Relaxed structures from a DFT study of interstitial N at the metastable form of the coincidence interface of RuAl(110) with O-terminated α-quartz SiO2(0001)

They can include metastable forms and reference structures, such as a clean host or a free molecule. Learned potentials proposed many of the starting structures, and made any amorphous part.

A periodic cell (Al66NO72Ru66Si30), relaxed in r2SCAN with the first 38 atoms held:
235
Lattice="0 8.4365 0 -14.9137 0 0 -0.3775 -0.368 24.6038" pbc="T T T"
Si -12.149 1.539 21.187
Si -7.109 1.477 21.15
Si -4.589 5.694 21.161
Si -9.642 5.775 21.164
Si -2.191 1.655 21.312
Si -14.53 5.957 21.252
O -5.841 2.028 22.003
O -3.254 6.054 22.018
O -13.243 0.809 22.143
O -10.845 1.827 22.109
O -10.687 4.999 22.146
O -5.65 5.104 22.238
O -13.221 6.101 22.187
O -8.434 6.204 22.179
O -8.008 0.705 22.294
O -0.905 1.721 22.322
O -3.345 1.263 22.426
O -0.666 5.483 22.448
Al -5.066 1.272 23.49
Al -14.29 1.354 23.508
Al -2.251 5.518 23.451
Ru -9.938 3.483 23.61
Ru -6.444 3.463 23.625
Al -11.145 5.762 23.739
Ru -9.379 7.643 23.668
Ru -12.75 7.711 23.694
Ru -3.587 7.673 23.72
Al -10.987 1.09 23.755
Al -8.199 1.656 23.828
Ru -0.695 3.489 23.822
Al -8.128 5.328 23.751
Al -14.022 5.457 23.793
Ru -6.732 7.784 23.785
Al -2.129 1.328 23.922
Ru -3.637 3.45 23.909
Al -5.231 5.747 23.873
Ru -0.716 7.587 23.914
Ru -12.616 3.34 23.998
Ru -6.241 1.724 1.111
Ru -12.252 1.824 1.056
Ru -3.242 5.916 1.124
Ru -9.245 5.966 1.143
Ru -9.264 1.737 1.187
Ru -0.25 1.712 1.209
Ru -3.339 1.766 1.194
Al -7.765 3.849 1.169
Ru -12.222 5.934 1.183
Ru -6.3 5.971 1.186
Ru -0.35 6.012 1.151
Al -10.746 8.058 1.158
Al -4.756 8.061 1.206
Al -1.751 3.825 1.304
Al -13.822 3.901 1.333
Al -10.639 3.885 1.316
Al -4.844 3.873 1.262
Al -13.663 8.069 1.264
Al -7.78 8.077 1.261
Al -1.859 8.112 1.284
Al -13.7 1.744 3.323
Al -7.733 1.728 3.286
Al -1.806 1.74 3.308
Al -10.778 1.757 3.293
Al -4.812 1.756 3.318
Ru -9.223 3.839 3.346
Ru -3.298 3.848 3.342
Ru -12.237 3.866 3.343
Ru -6.301 3.869 3.318
Al -13.752 5.97 3.308
Al -10.726 5.958 3.302
Al -7.798 5.986 3.3
Al -4.754 5.958 3.277
Al -1.801 5.967 3.326
Ru -12.223 8.068 3.303
Ru -9.28 8.09 3.301
Ru -6.259 8.067 3.315
Ru -3.302 8.077 3.322
Ru -0.304 8.075 3.331
Ru -0.32 3.85 3.383
Ru -12.246 1.744 5.434
Ru -0.313 1.75 5.423
Ru -9.265 1.779 5.415
Ru -6.272 1.765 5.443
Ru -3.305 1.757 5.434
Al -4.796 3.864 5.438
Ru -12.254 5.967 5.412
Ru -9.263 5.956 5.428
Ru -6.273 5.974 5.385
Ru -3.284 5.967 5.426
Al -13.742 8.074 5.435
Al -10.763 8.079 5.404
Al -7.783 8.089 5.388
Al -4.756 8.083 5.41
Al -1.807 8.078 5.435
Al -13.72 3.856 5.465
Al -10.775 3.863 5.45
Al -7.746 3.868 5.468
Al -1.819 3.859 5.482
Ru -0.318 5.964 5.452
Al -4.787 5.979 7.45
Al -13.773 1.738 7.545
Al -10.777 1.766 7.53
Al -7.753 1.772 7.512
Al -1.812 1.762 7.496
Al -13.729 5.966 7.543
Al -10.803 5.963 7.49
Al -7.721 6.001 7.485
Ru -12.266 8.084 7.532
Ru -9.305 8.094 7.481
Ru -6.229 8.107 7.459
Ru -3.277 8.083 7.549
Al -4.773 1.775 7.602
Ru -12.256 3.845 7.601
Ru -9.222 3.88 7.59
Ru -6.299 3.878 7.627
Ru -3.339 3.865 7.568
Ru -0.297 3.855 7.56
Al -1.815 5.964 7.606
Ru -0.344 8.062 7.556
Al -7.747 8.087 9.324
Al -1.813 3.963 9.505
Al -13.747 8.054 9.546
Al -10.682 3.834 9.611
Ru -9.268 6.096 9.589
Al -10.889 8.083 9.623
Al -4.744 8.169 9.59
Ru -9.299 1.709 9.654
Al -13.778 3.819 9.707
Al -4.843 3.787 9.731
Ru -6.124 6.014 9.672
Ru -3.454 5.955 9.713
Al -1.826 7.977 9.673
Ru -12.303 1.73 9.766
Ru -6.32 1.739 9.774
Ru -0.424 1.735 9.795
Ru -3.161 1.768 9.778
Ru -7.855 3.933 9.791
Ru -12.218 5.939 9.8
Ru -0.237 5.951 9.803
N -8.656 5.226 11.243
Ru -9.145 8.115 11.533
Ru -6.848 8.234 11.522
Al -7.802 2.367 11.731
Ru -11.998 3.744 11.698
Al -1.878 5.734 11.694
Al -4.652 1.583 11.794
Ru -10.809 1.739 11.77
Ru -10.453 5.706 11.784
Al -13.821 1.271 11.854
Al -1.218 2.738 11.856
Al -6.913 5.47 12.012
Al -13.421 6.363 12.055
O -2.121 4.098 12.7
O -4.963 0.114 12.771
O -14.318 8.102 12.764
O -13.478 4.732 12.938
O -4.348 2.738 13.048
O -7.04 3.98 12.988
O -10.292 0.287 13.087
O -14.731 2.455 13.091
O -8.969 2.483 13.092
O -11.923 6.682 13.085
O -1.698 6.779 13.059
O -6.71 6.723 13.264
Si -3.332 3.684 13.795
Si -0.692 7.761 13.792
Si -13.913 3.586 13.998
Si -8.251 3.59 14.015
Si -11.176 7.756 14.037
Si -5.828 7.893 13.976
O -1.541 0.595 14.361
O -9.3 4.752 14.45
O -4.081 4.968 14.412
O -6.819 0.557 14.642
O -12.24 0.256 14.813
O -12.732 2.838 14.844
O -2.563 2.927 14.997
O -14.855 4.372 15.045
O -14.913 7.05 15.072
O -10.172 7.09 15.12
O -4.895 7.319 15.161
O -7.57 3.017 15.359
Si -1.978 1.559 15.598
Si -12.178 1.582 15.734
Si -9.519 5.746 15.724
Si -4.397 5.887 15.706
Si -7.015 1.588 15.865
Si -14.547 5.722 15.89
O -10.661 1.813 16.259
O -12.985 5.804 16.284
O -0.657 1.912 16.445
O -8.079 5.982 16.405
O -3.025 6.102 16.525
O -3.082 0.939 16.61
O -5.597 1.817 16.591
O -5.541 5.254 16.672
O -10.531 5.156 16.85
O -8.145 1.023 16.866
O -13.113 1.308 17.023
O -0.506 5.621 17.23
Si -9.612 1.385 17.436
Si -4.403 1.235 17.501
Si -11.978 5.474 17.506
Si -6.947 5.486 17.456
Si -14.592 1.474 17.639
Si -2.036 5.67 17.715
O -4.849 -0.148 18.193
O -10.071 0.03 18.178
O -7.381 4.118 18.209
O -15.131 0.095 18.284
O -12.512 4.181 18.314
O -2.435 4.212 18.254
O -9.528 2.618 18.48
O -11.952 6.718 18.538
O -6.824 6.643 18.576
O -4.135 2.305 18.685
O -14.568 2.604 18.791
O -2.094 6.75 18.915
Si -8.487 3.571 19.268
Si -5.89 7.734 19.298
Si -11.038 7.82 19.29
Si -3.392 3.553 19.363
Si -13.532 3.653 19.451
Si -1.11 7.896 19.468
O -6.772 0.494 19.916
O -11.927 0.572 19.912
O -4.416 4.651 19.932
O -9.25 4.83 19.916
O -14.397 4.858 20.091
O -2.055 0.564 20.155
O -7.832 2.75 20.482
O -10.229 7.127 20.497
O -5.091 7.082 20.524
O -12.715 2.95 20.641
O -2.497 3.071 20.63
O -15.032 7.331 20.605

A periodic cell (Al66NO72Ru66Si30), relaxed in r2SCAN with the first 38 atoms held:
235
Lattice="0 8.4365 0 -14.9137 0 0 -0.3775 -0.368 24.6038" pbc="T T T"
Si -12.149 1.539 21.187
Si -7.109 1.477 21.15
Si -4.589 5.694 21.161
Si -9.642 5.775 21.164
Si -2.191 1.655 21.312
Si -14.53 5.957 21.252
O -5.841 2.028 22.003
O -3.254 6.054 22.018
O -13.243 0.809 22.143
O -10.845 1.827 22.109
O -10.687 4.999 22.146
O -5.65 5.104 22.238
O -13.221 6.101 22.187
O -8.434 6.204 22.179
O -8.008 0.705 22.294
O -0.905 1.721 22.322
O -3.345 1.263 22.426
O -0.666 5.483 22.448
Al -5.066 1.272 23.49
Al -14.29 1.354 23.508
Al -2.251 5.518 23.451
Ru -9.938 3.483 23.61
Ru -6.444 3.463 23.625
Al -11.145 5.762 23.739
Ru -9.379 7.643 23.668
Ru -12.75 7.711 23.694
Ru -3.587 7.673 23.72
Al -10.987 1.09 23.755
Al -8.199 1.656 23.828
Ru -0.695 3.489 23.822
Al -8.128 5.328 23.751
Al -14.022 5.457 23.793
Ru -6.732 7.784 23.785
Al -2.129 1.328 23.922
Ru -3.637 3.45 23.909
Al -5.231 5.747 23.873
Ru -0.716 7.587 23.914
Ru -12.616 3.34 23.998
Ru -6.244 1.713 1.111
Ru -12.254 1.814 1.056
Ru -3.243 5.906 1.117
Ru -9.249 5.956 1.139
Ru -0.35 6.004 1.149
Ru -9.263 1.726 1.186
Ru -0.25 1.701 1.208
Ru -3.339 1.756 1.192
Al -7.768 3.842 1.167
Ru -12.223 5.924 1.18
Ru -6.301 5.962 1.183
Al -10.747 8.05 1.157
Al -4.756 8.052 1.204
Al -1.747 3.813 1.299
Al -13.824 3.891 1.329
Al -10.642 3.871 1.314
Al -4.847 3.861 1.257
Al -13.664 8.059 1.261
Al -7.783 8.064 1.259
Al -1.861 8.102 1.282
Al -13.702 1.724 3.326
Al -10.782 1.735 3.294
Al -7.739 1.707 3.293
Al -4.816 1.734 3.316
Al -1.807 1.719 3.308
Ru -12.244 3.843 3.339
Ru -9.23 3.818 3.341
Ru -6.305 3.845 3.305
Ru -3.293 3.825 3.326
Al -10.731 5.937 3.296
Al -4.752 5.936 3.268
Al -1.81 5.948 3.312
Al -13.752 5.951 3.305
Al -7.804 5.963 3.294
Ru -12.228 8.048 3.3
Ru -6.263 8.043 3.311
Ru -9.283 8.067 3.299
Ru -3.306 8.056 3.318
Ru -0.306 8.057 3.326
Ru -0.32 3.829 3.381
Ru -12.255 1.713 5.442
Ru -9.278 1.734 5.419
Ru -6.274 1.729 5.439
Ru -3.304 1.718 5.425
Ru -0.313 1.721 5.427
Al -10.791 3.825 5.435
Al -7.762 3.823 5.445
Al -4.776 3.828 5.398
Ru -12.25 5.937 5.407
Ru -9.275 5.918 5.426
Ru -6.271 5.927 5.369
Ru -3.285 5.938 5.421
Ru -0.335 5.933 5.426
Al -13.745 8.042 5.431
Al -10.776 8.045 5.399
Al -7.785 8.049 5.389
Al -4.762 8.048 5.407
Al -1.811 8.052 5.426
Al -13.72 3.827 5.47
Al -1.826 3.823 5.471
Al -7.724 5.942 7.437
Al -4.785 5.94 7.443
Al -10.794 1.718 7.54
Al -7.792 1.694 7.499
Al -1.823 1.73 7.495
Al -13.767 5.934 7.47
Al -10.785 5.918 7.516
Ru -12.271 8.033 7.545
Ru -9.336 8.026 7.482
Ru -0.354 8.038 7.545
Ru -6.228 8.058 7.461
Al -13.769 1.713 7.562
Al -4.747 1.708 7.599
Ru -12.25 3.826 7.622
Ru -9.255 3.811 7.569
Ru -6.262 3.788 7.558
Ru -3.343 3.823 7.554
Ru -0.31 3.823 7.556
Al -1.822 5.928 7.601
Ru -3.276 8.042 7.552
Al -7.796 8.021 9.274
Al -1.826 3.946 9.503
Al -13.78 8.078 9.535
Ru -7.772 3.967 9.594
Al -10.902 8.03 9.638
Al -4.724 8.137 9.6
Ru -9.313 1.676 9.68
Ru -6.347 1.666 9.697
Al -13.813 3.737 9.696
Al -4.828 3.741 9.691
Al -10.625 3.793 9.68
Ru -12.353 5.89 9.719
Ru -3.459 5.926 9.722
Ru -9.228 5.959 9.678
Ru -6.185 5.971 9.686
Al -1.823 7.936 9.668
Ru -12.291 1.706 9.798
Ru -3.175 1.743 9.824
Ru -0.468 1.71 9.797
Ru -0.209 5.927 9.799
Ru -10.74 5.853 11.548
Ru -6.945 8.104 11.453
Ru -9.207 8.019 11.553
Al -7.886 2.65 11.696
Ru -12.075 3.752 11.685
Al -1.831 5.766 11.687
Al -13.851 1.273 11.839
N -6.432 1.541 11.773
Ru -10.766 1.788 11.813
Al -1.237 2.746 11.865
Al -4.598 1.642 12.007
Al -6.404 5.523 12.042
Al -13.446 6.409 12.115
O -2.049 4.163 12.716
O -14.317 8.115 12.779
O -4.43 3.13 12.918
O -7.296 4.245 12.854
O -13.511 4.777 12.966
O -10.248 0.305 13.117
O -14.734 2.474 13.086
O -9.036 2.575 13.073
O -11.95 6.758 13.127
O -1.681 6.804 13.061
O -4.395 0.35 13.193
O -6.249 6.867 13.175
Si -3.31 3.827 13.781
Si -0.689 7.778 13.817
Si -13.945 3.615 14.007
Si -8.338 3.689 14.004
Si -5.525 8.058 14.045
Si -11.168 7.804 14.072
O -1.503 0.617 14.395
O -9.405 4.763 14.543
O -3.98 5.119 14.468
O -6.72 0.597 14.587
O -12.241 0.314 14.815
O -12.755 2.883 14.847
O -2.634 2.912 14.924
O -14.888 4.383 15.067
O -14.908 7.053 15.09
O -7.482 3.083 15.225
O -10.189 7.137 15.178
O -4.897 7.386 15.375
Si -2.021 1.585 15.589
Si -12.216 1.631 15.744
Si -7.005 1.635 15.783
Si -9.538 5.795 15.789
Si -4.363 5.943 15.809
Si -14.544 5.727 15.911
O -10.713 1.874 16.291
O -12.975 5.796 16.288
O -8.06 5.994 16.402
O -0.735 1.98 16.479
O -3.126 0.969 16.596
O -5.644 1.85 16.62
O -2.995 6.13 16.631
O -8.198 1.09 16.727
O -5.516 5.228 16.709
O -10.518 5.218 16.944
O -13.178 1.338 17.005
O -0.472 5.627 17.272
Si -9.624 1.404 17.41
Si -4.437 1.254 17.502
Si -11.995 5.497 17.541
Si -6.936 5.487 17.461
Si -14.649 1.5 17.639
Si -1.994 5.656 17.783
O -10.06 0.032 18.149
O -4.85 -0.13 18.213
O -7.39 4.12 18.202
O -15.169 0.106 18.27
O -12.525 4.195 18.336
O -2.399 4.185 18.278
O -9.511 2.601 18.488
O -6.819 6.643 18.581
O -11.993 6.755 18.556
O -4.151 2.318 18.689
O -14.587 2.605 18.814
O -2.054 6.707 19.003
Si -8.483 3.57 19.271
Si -5.891 7.737 19.306
Si -11.027 7.835 19.279
Si -3.393 3.551 19.37
Si -13.545 3.652 19.465
Si -1.093 7.899 19.49
O -6.786 0.492 19.915
O -11.901 0.596 19.903
O -4.41 4.665 19.923
O -9.252 4.823 19.922
O -14.416 4.856 20.095
O -2.053 0.563 20.161
O -7.821 2.758 20.487
O -10.219 7.126 20.479
O -5.097 7.086 20.535
O -2.511 3.072 20.645
O -14.99 7.355 20.615
O -12.727 2.952 20.655

A slab (Al66NO72Ru66Si30, net moment 6.1 μB), relaxed in r2SCAN with the first 38 atoms held:
235
Lattice="0 8.4365 0 -14.9137 0 0 0 0 36.83" pbc="T T F"
Si -7.109 1.477 15.143
Si -12.149 1.539 15.18
Si -4.589 5.694 15.153
Si -9.642 5.775 15.157
Si -14.53 5.957 15.245
Si -2.191 1.655 15.305
O -5.841 2.028 15.995
O -3.254 6.054 16.011
O -13.243 0.809 16.136
O -10.845 1.827 16.102
O -10.687 4.999 16.139
O -5.65 5.104 16.231
O -13.221 6.101 16.18
O -8.434 6.204 16.172
O -8.008 0.705 16.287
O -0.905 1.721 16.315
O -3.345 1.263 16.419
O -0.666 5.483 16.441
Al -2.251 5.518 17.443
Al -5.066 1.272 17.483
Al -14.29 1.354 17.501
Ru -9.938 3.483 17.603
Ru -6.444 3.463 17.618
Al -10.987 1.09 17.748
Al -8.128 5.328 17.744
Al -11.145 5.762 17.732
Ru -9.379 7.643 17.661
Ru -12.75 7.711 17.687
Ru -3.587 7.673 17.713
Al -8.199 1.656 17.82
Ru -0.695 3.489 17.815
Al -14.022 5.457 17.786
Ru -6.732 7.784 17.778
Al -2.129 1.328 17.915
Ru -3.637 3.45 17.902
Al -5.231 5.747 17.865
Ru -0.716 7.587 17.907
Ru -12.616 3.34 17.99
O -3.821 2.891 6.539
O -10.696 7.764 6.498
O -8.731 2.83 6.587
O -1.265 7.031 6.573
O -6.331 7.067 6.593
O -13.499 3.031 6.666
O -9.628 2.008 7.65
O -4.757 2.112 7.599
O -12.021 5.123 7.563
O -2.284 6.341 7.618
O -7.226 6.278 7.684
O -12.546 6.458 7.763
Si -13.148 3.913 7.93
Si -11.301 7.563 7.98
Si -8.736 3.275 8.14
Si -3.82 3.349 8.089
Si -6.302 7.537 8.138
Si -1.307 7.547 8.104
O -1.893 0.547 8.483
O -12.093 0.376 8.634
O -4.468 4.712 8.589
O -6.962 0.451 8.655
O -9.456 4.583 8.674
O -14.4 4.664 8.665
O -12.456 2.996 9.1
O -7.485 2.981 9.123
O -2.606 3 9.089
O -10.188 7.079 9.073
O -5.051 7.22 9.111
O -0.147 7.214 9.166
Si -12.056 1.57 9.707
Si -2.029 1.614 9.683
Si -4.546 5.822 9.748
Si -6.997 1.593 9.787
Si -14.494 5.814 9.769
Si -9.588 5.757 9.759
O -10.559 1.694 10.327
O -0.613 1.908 10.381
O -8.133 6.03 10.434
O -5.543 1.826 10.461
O -13.071 6.062 10.487
O -3.116 6.084 10.458
O -3.046 1.03 10.809
O -8.037 1.141 10.943
O -13.061 1.203 10.948
O -5.604 5.307 10.861
O -0.609 5.37 10.947
O -10.581 5.28 10.956
Si -9.538 1.323 11.506
Si -4.47 1.254 11.524
Si -7.06 5.505 11.523
Si -14.528 1.446 11.556
Si -12.029 5.562 11.597
Si -2.059 5.598 11.579
O -4.972 8.287 12.148
O -7.488 4.095 12.197
O -2.526 4.18 12.2
O -9.948 8.375 12.235
O -0.191 0.1 12.255
O -12.523 4.219 12.346
O -9.568 2.526 12.596
O -4.301 2.311 12.747
O -14.515 2.571 12.731
O -6.953 6.622 12.693
O -11.963 6.725 12.718
O -2 6.704 12.777
Si -8.537 3.542 13.297
Si -3.447 3.536 13.341
Si -5.948 7.715 13.303
Si -10.984 7.83 13.34
Si -13.544 3.64 13.443
Si -1.097 7.883 13.409
O -6.798 0.495 13.922
O -11.862 0.62 13.9
O -4.43 4.652 13.942
O -9.295 4.821 13.919
O -14.431 4.824 14.111
O -2.047 0.528 14.164
O -7.826 2.78 14.526
O -5.09 7.087 14.512
O -2.517 3.05 14.593
O -10.2 7.173 14.587
O -0.129 7.316 14.582
O -12.749 2.947 14.667
Ru -6.615 1.346 19.706
Ru -12.629 1.454 19.656
Ru -3.617 5.54 19.718
Ru -9.622 5.591 19.742
Ru -0.624 1.335 19.806
Ru -9.635 1.36 19.781
Ru -3.713 1.393 19.789
Al -8.136 3.476 19.762
Ru -12.594 5.539 19.768
Ru -6.676 5.6 19.782
Ru -0.723 5.642 19.752
Al -11.118 7.684 19.753
Al -5.127 7.685 19.804
Al -14.212 3.522 19.94
Al -11.001 3.501 19.917
Al -5.224 3.5 19.856
Al -2.12 3.45 19.9
Al -14.032 7.693 19.86
Al -8.16 7.698 19.858
Al -2.235 7.738 19.885
Al -8.119 1.345 21.878
Al -14.078 1.367 21.932
Al -11.138 1.38 21.889
Al -5.176 1.374 21.909
Al -2.169 1.358 21.905
Ru -12.607 3.482 21.939
Ru -9.588 3.465 21.941
Ru -6.674 3.481 21.913
Ru -3.665 3.47 21.929
Al -14.11 5.591 21.909
Al -11.101 5.575 21.905
Al -8.162 5.606 21.902
Al -5.135 5.576 21.871
Al -2.178 5.592 21.922
Ru -12.588 7.692 21.901
Ru -9.655 7.701 21.906
Ru -6.635 7.688 21.909
Ru -3.676 7.693 21.922
Ru -0.667 7.694 21.93
Ru -0.693 3.475 21.987
Ru -12.602 1.37 24.032
Ru -9.639 1.375 24.012
Ru -6.65 1.372 24.011
Ru -3.658 1.365 24.016
Ru -0.681 1.372 24.04
Al -11.121 3.48 24.044
Al -5.151 3.47 24.018
Ru -12.612 5.585 24.021
Ru -9.628 5.574 24.034
Ru -6.64 5.571 24
Ru -3.67 5.588 24.018
Ru -0.684 5.583 24.034
Al -14.088 7.697 24.039
Al -11.135 7.69 24.03
Al -8.153 7.692 23.997
Al -5.151 7.695 24.008
Al -2.161 7.692 24.027
Al -14.083 3.476 24.073
Al -8.135 3.474 24.064
Al -2.192 3.478 24.073
Al -11.127 1.374 26.134
Al -8.127 1.35 26.076
Al -5.154 1.367 26.108
Al -2.192 1.376 26.146
Al -14.095 5.592 26.116
Al -11.138 5.579 26.109
Al -8.102 5.588 26.1
Al -5.169 5.574 26.11
Ru -9.661 7.689 26.125
Ru -6.625 7.687 26.081
Ru -3.66 7.696 26.11
Ru -0.685 7.699 26.145
Al -14.09 1.373 26.152
Ru -12.585 3.466 26.19
Ru -9.58 3.474 26.223
Ru -6.663 3.465 26.181
Ru -3.699 3.474 26.15
Ru -0.688 3.481 26.166
Al -2.201 5.58 26.154
Ru -12.618 7.715 26.176
Al -8.133 7.712 28.028
Al -5.113 7.665 28.147
Ru -9.634 1.34 28.242
Ru -6.653 1.349 28.238
Al -14.109 3.495 28.187
Al -2.189 3.496 28.175
Ru -9.647 5.618 28.231
Al -14.1 7.705 28.215
Al -2.225 7.687 28.17
Ru -3.714 1.392 28.331
Ru -0.694 1.354 28.31
Al -11.026 3.489 28.286
Al -5.224 3.483 28.283
Ru -12.588 5.584 28.298
Ru -6.644 5.626 28.308
Ru -3.722 5.557 28.297
Ru -0.66 5.625 28.299
Al -11.207 7.704 28.278
Ru -8.071 3.481 28.403
Ru -12.62 1.388 28.465
Al -2.205 5.572 30.134
Ru -6.909 7.525 30.133
Al -5.218 0.923 30.231
Al -2.24 1.394 30.188
Al -14.103 5.304 30.239
Ru -9.405 7.645 30.225
Al -8.158 1.555 30.261
Al -14.462 1.884 30.349
Ru -12.489 3.498 30.316
Al -8.256 5.206 30.281
Ru -11.018 5.661 30.3
Ru -10.826 1.127 30.393
N -12.665 1.509 30.601

A slab (Al66NO72Ru66Si30, net moment 2.8 μB), relaxed in r2SCAN with the first 38 atoms held:
235
Lattice="0 8.4365 0 -14.9137 0 0 0 0 36.83" pbc="T T F"
Si -7.109 1.477 15.143
Si -12.149 1.539 15.18
Si -4.589 5.694 15.153
Si -9.642 5.775 15.157
Si -14.53 5.957 15.245
Si -2.191 1.655 15.305
O -5.841 2.028 15.995
O -3.254 6.054 16.011
O -13.243 0.809 16.136
O -10.845 1.827 16.102
O -10.687 4.999 16.139
O -5.65 5.104 16.231
O -13.221 6.101 16.18
O -8.434 6.204 16.172
O -8.008 0.705 16.287
O -0.905 1.721 16.315
O -3.345 1.263 16.419
O -0.666 5.483 16.441
Al -2.251 5.518 17.443
Al -5.066 1.272 17.483
Al -14.29 1.354 17.501
Ru -9.938 3.483 17.603
Ru -6.444 3.463 17.618
Al -10.987 1.09 17.748
Al -8.128 5.328 17.744
Al -11.145 5.762 17.732
Ru -9.379 7.643 17.661
Ru -12.75 7.711 17.687
Ru -3.587 7.673 17.713
Al -8.199 1.656 17.82
Ru -0.695 3.489 17.815
Al -14.022 5.457 17.786
Ru -6.732 7.784 17.778
Al -2.129 1.328 17.915
Ru -3.637 3.45 17.902
Al -5.231 5.747 17.865
Ru -0.716 7.587 17.907
Ru -12.616 3.34 17.99
O -6.348 2.14 4.769
N -6.901 1.26 5.186
O -7.759 3.93 6.367
O -3.747 2.971 6.468
O -1.305 7.032 6.471
O -8.656 2.628 6.641
O -13.83 3.005 6.642
O -6.458 6.876 6.711
O -4.715 2.158 7.469
O -12.621 6.264 7.541
O -2.296 6.314 7.526
Si -8.242 3.61 7.875
Si -13.298 3.682 7.889
O -12.058 4.918 7.865
O -7.259 6.206 7.942
Si -3.761 3.349 8.042
Si -1.306 7.506 8.015
Si -6.279 7.49 8.201
O -1.866 0.485 8.47
O -6.901 0.454 8.614
O -4.415 4.695 8.586
O -9.376 4.42 8.657
Si -11.971 6.979 8.85
O -12.328 0.088 8.897
O -14.433 4.452 8.869
O -12.47 2.772 9.009
O -2.57 2.949 9.043
O -7.262 3.021 9.009
O -0.11 7.105 9.029
O -4.967 7.21 9.089
O -10.411 6.797 9.194
Si -6.915 1.625 9.735
Si -1.989 1.573 9.657
Si -14.528 5.744 9.74
Si -4.481 5.804 9.749
Si -12.116 1.447 9.783
Si -9.588 5.526 9.793
O -12.872 6.163 10.2
O -10.571 1.532 10.265
O -0.564 1.865 10.337
O -5.47 1.802 10.423
O -3.029 6.044 10.428
O -8.174 5.938 10.457
O -2.997 1.003 10.792
O -8.021 1.221 10.836
O -5.584 5.329 10.83
O -10.588 4.99 10.965
O -13.048 1.233 11.105
O -0.485 5.531 11.074
Si -4.415 1.249 11.52
Si -9.509 1.342 11.457
Si -7.03 5.498 11.536
Si -14.566 1.439 11.597
Si -11.98 5.517 11.557
Si -2.014 5.621 11.623
O -4.936 8.294 12.142
O -0.239 0.074 12.23
O -7.424 4.095 12.225
O -2.454 4.181 12.19
O -12.771 4.301 12.199
O -9.855 8.419 12.261
O -9.56 2.595 12.48
O -11.88 6.775 12.53
O -6.943 6.671 12.634
O -4.255 2.342 12.699
O -14.627 2.571 12.753
O -2.051 6.718 12.807
Si -8.532 3.55 13.287
Si -3.408 3.554 13.337
Si -5.93 7.736 13.297
Si -10.944 7.859 13.312
Si -13.621 3.635 13.425
Si -1.118 7.883 13.428
O -6.781 0.519 13.895
O -11.866 0.595 13.89
O -4.398 4.674 13.91
O -9.297 4.83 13.891
O -14.465 4.813 14.116
O -2.06 0.535 14.15
O -7.865 2.747 14.495
O -12.697 2.934 14.535
O -10.22 7.14 14.536
O -5.092 7.077 14.487
O -0.105 7.309 14.541
O -2.49 3.049 14.571
Ru -6.614 1.348 19.708
Ru -12.63 1.452 19.651
Ru -3.619 5.542 19.72
Ru -9.619 5.589 19.739
Ru -0.725 5.638 19.75
Ru -0.627 1.335 19.803
Ru -9.633 1.36 19.778
Ru -3.713 1.388 19.791
Al -8.132 3.476 19.767
Ru -12.594 5.542 19.765
Ru -6.674 5.598 19.782
Al -11.115 7.684 19.753
Al -5.129 7.685 19.808
Al -2.127 3.45 19.902
Al -14.215 3.522 19.94
Al -11 3.501 19.917
Al -5.219 3.498 19.86
Al -14.037 7.692 19.861
Al -8.155 7.697 19.86
Al -2.236 7.736 19.89
Al -8.11 1.347 21.875
Al -14.083 1.366 21.924
Al -11.137 1.378 21.881
Al -5.174 1.373 21.915
Al -2.176 1.356 21.903
Ru -12.609 3.481 21.932
Ru -9.585 3.465 21.939
Ru -6.668 3.482 21.918
Ru -3.666 3.468 21.937
Al -14.117 5.59 21.901
Al -11.096 5.576 21.896
Al -8.156 5.604 21.901
Al -5.131 5.575 21.875
Al -2.184 5.591 21.924
Ru -12.59 7.69 21.896
Ru -9.648 7.702 21.904
Ru -6.631 7.686 21.917
Ru -3.679 7.692 21.931
Ru -0.672 7.692 21.931
Ru -0.698 3.473 21.986
Ru -12.606 1.365 24.011
Ru -9.63 1.375 24
Ru -6.645 1.37 24.019
Ru -3.656 1.362 24.03
Ru -0.692 1.37 24.031
Al -11.12 3.477 24.032
Al -5.147 3.467 24.035
Ru -12.612 5.582 24
Ru -9.624 5.574 24.024
Ru -6.633 5.572 24.006
Ru -3.671 5.586 24.032
Ru -0.688 5.579 24.032
Al -14.097 7.694 24.034
Al -11.13 7.69 24.018
Al -8.146 7.691 24.002
Al -5.148 7.695 24.029
Al -2.167 7.688 24.04
Al -14.09 3.473 24.065
Al -8.125 3.475 24.062
Al -2.196 3.476 24.084
Al -14.109 1.366 26.111
Al -11.127 1.376 26.091
Al -8.131 1.352 26.074
Al -5.148 1.366 26.125
Al -14.098 5.585 26.103
Al -11.137 5.577 26.087
Al -8.093 5.592 26.1
Al -5.17 5.575 26.131
Ru -12.618 7.697 26.147
Ru -9.662 7.687 26.119
Ru -6.63 7.69 26.104
Ru -3.657 7.696 26.138
Al -2.182 1.371 26.17
Ru -12.584 3.474 26.164
Ru -9.574 3.483 26.206
Ru -6.665 3.465 26.197
Ru -3.693 3.469 26.176
Ru -0.684 3.474 26.169
Al -2.194 5.576 26.167
Ru -0.684 7.692 26.153
Al -8.171 7.725 28.054
Ru -9.659 1.346 28.209
Ru -6.662 1.353 28.233
Al -14.088 3.475 28.199
Al -2.163 3.482 28.196
Ru -9.661 5.625 28.205
Al -14.077 7.697 28.214
Al -5.119 7.656 28.182
Al -2.204 7.683 28.188
Ru -0.653 1.34 28.343
Ru -12.596 1.391 28.282
Al -11.007 3.481 28.273
Al -5.233 3.489 28.303
Ru -12.586 5.566 28.271
Ru -6.666 5.637 28.335
Ru -3.713 5.55 28.307
Ru -0.636 5.607 28.314
Al -11.224 7.704 28.276
Ru -3.713 1.39 28.375
Ru -8.087 3.49 28.417
Al -2.187 5.573 30.135
Al -5.263 0.928 30.236
Al -2.162 1.366 30.176
Al -8.203 1.528 30.226
Ru -6.979 7.557 30.155
Ru -9.541 7.695 30.244
Ru -11.053 1.294 30.279
Al -14.053 1.717 30.291
Ru -12.376 3.492 30.33
Al -14.055 5.257 30.267
Al -8.333 5.259 30.289
Ru -11.046 5.694 30.273
